Relaxed structures: R-3c Ti2O3(01-12) on Im-3m Ra(100)

1 cell of Ti2O3(01-12) on 1 of Ra(100), with [01-1-1] along [001]; the film is strained by +2.1% and −4.6% in the plane and +1.2% along its normal. The learned potential PET-MAD placed the film on the substrate, for up to three pairs of terminations. DFT then relaxed up to 6 Å on each side of the interface, with the rest of the substrate held and the rest of the film rigid, and the same atoms of each slab alone.

The interface (24 O, 5 Ra and 16 Ti atoms), relaxed in r2SCAN+rVV10:
45
Lattice="5.1969 0 0 0 5.1969 0 0 0 40.32" pbc="T T F"
Ra 0.006 0.021 7.008
Ra 2.596 2.612 9.946
Ra 0 0 12.649
Ra 2.601 2.606 15.266
Ra 5.175 0.004 17.87
O 3.911 0.464 20.125
O 1.27 1.307 20.12
Ti 2.214 4.881 20.626
Ti 4.778 2.122 20.657
O 3.238 3.197 21.243
O 0.635 3.818 21.177
Ti 1.679 2.182 21.945
Ti 4.297 4.823 21.968
O 2.502 0.424 22.477
O 5.099 1.395 22.499
O 1.704 3.022 23.827
O 4.309 4.013 23.841
Ti 5.098 2.238 24.325
Ti 2.497 4.795 24.317
O 0.949 0.608 25.032
O 3.544 1.226 25.03
Ti 1.988 2.244 25.737
Ti 4.59 4.796 25.736
O 0.158 3.005 26.2
O 2.758 4.023 26.196
O 4.641 0.402 27.578
O 2.043 1.42 27.579
Ti 0.21 2.179 28.041
Ti 2.809 4.826 28.038
O 3.867 3.221 28.769
O 1.265 3.804 28.769
Ti 2.33 2.171 29.464
Ti 4.928 4.848 29.464
O 3.1 0.405 29.958
O 0.501 1.42 29.96
O 2.453 3.017 31.29
O 5.053 4.012 31.294
Ti 0.644 2.215 31.826
Ti 3.24 4.811 31.828
O 1.708 0.634 32.636
O 4.306 1.194 32.626
Ti 2.802 2.388 33.111
Ti 0.201 4.636 33.116
O 1.101 3.042 33.653
O 3.698 3.984 33.654

The strained slab of R-3c Ti2O3(01-12) alone (24 O and 16 Ti atoms), relaxed in r2SCAN+rVV10:
40
Lattice="5.1969 0 0 0 5.1969 0 0 0 26.88" pbc="T T F"
O 4.205 0.811 6.681
O 1.607 1.729 6.681
Ti 2.487 0.128 7.213
Ti 5.086 2.412 7.213
O 3.548 3.559 7.71
O 0.95 4.178 7.71
Ti 2.003 2.575 8.493
Ti 4.602 5.162 8.493
O 2.827 0.794 9.034
O 0.229 1.746 9.034
O 2.025 3.379 10.38
O 4.625 4.358 10.38
Ti 0.22 2.593 10.872
Ti 2.82 5.144 10.871
O 1.271 0.958 11.575
O 3.868 1.582 11.576
Ti 2.315 2.595 12.286
Ti 4.916 5.147 12.285
O 0.485 3.356 12.748
O 3.084 4.373 12.745
O 4.968 0.752 14.127
O 2.37 1.77 14.128
Ti 0.537 2.53 14.589
Ti 3.136 5.177 14.586
O 4.194 3.571 15.317
O 1.592 4.154 15.318
Ti 0.057 0.001 16.013
Ti 2.656 2.522 16.012
O 3.426 0.755 16.507
O 0.827 1.77 16.509
O 2.779 3.367 17.839
O 0.182 4.362 17.843
Ti 0.971 2.566 18.374
Ti 3.566 5.161 18.376
O 2.035 0.985 19.185
O 4.633 1.545 19.175
Ti 3.129 2.739 19.66
Ti 0.527 4.986 19.664
O 1.428 3.393 20.201
O 4.025 4.335 20.203
